Relaxed crystal structures

NiAuSb2 (P-3m1), relaxed in r2SCAN:
{"group": "P-3m1", "cell": {"a": 4.171, "c": 5.407}, "sites": [["Ni", "1a", 0, 0, 0], ["Au", "1b", 0, 0, 0.5], ["Sb", "2d", "1/3", "2/3", 0.2036]]}

NiAuAs2 (P-3m1), no spin, relaxed in r2SCAN:
{"group": "P-3m1", "cell": {"a": 3.842, "c": 5.323}, "sites": [["Ni", "1a", 0, 0, 0], ["Au", "1b", 0, 0, 0.5], ["As", "2d", "1/3", "2/3", 0.1916]]}

NiAuGa2 (P-3m1), relaxed in r2SCAN:
{"group": "P-3m1", "cell": {"a": 3.814, "c": 5.127}, "sites": [["Ni", "1a", 0, 0, 0], ["Au", "1b", 0, 0, 0.5], ["Ga", "2d", "1/3", "2/3", 0.1997]]}

NiCoTe2 (P-3m1), no spin, relaxed in r2SCAN:
{"group": "P-3m1", "cell": {"a": 3.925, "c": 5.328}, "sites": [["Ni", "1a", 0, 0, 0], ["Co", "1b", 0, 0, 0.5], ["Te", "2d", "1/3", "2/3", 0.2606]]}

NiZnSb2 (P-3m1), relaxed in r2SCAN:
{"group": "P-3m1", "cell": {"a": 4.221, "c": 5.098}, "sites": [["Ni", "1a", 0, 0, 0], ["Zn", "1b", 0, 0, 0.5], ["Sb", "2d", "1/3", "2/3", 0.2094]]}

NiCdSb2 (P-3m1), no spin, relaxed in r2SCAN:
{"group": "P-3m1", "cell": {"a": 4.266, "c": 5.597}, "sites": [["Ni", "1a", 0, 0, 0], ["Cd", "1b", 0, 0, 0.5], ["Sb", "2d", "1/3", "2/3", 0.1834]]}

NiAuGe2 (P-3m1), relaxed in r2SCAN:
{"group": "P-3m1", "cell": {"a": 3.788, "c": 5.214}, "sites": [["Ni", "1a", 0, 0, 0], ["Au", "1b", 0, 0, 0.5], ["Ge", "2d", "1/3", "2/3", 0.1943]]}

NiAuTe2 (P-3m1), no spin, relaxed in r2SCAN:
{"group": "P-3m1", "cell": {"a": 4.244, "c": 5.518}, "sites": [["Ni", "1a", 0, 0, 0], ["Au", "1b", 0, 0, 0.5], ["Te", "2d", "1/3", "2/3", 0.2126]]}
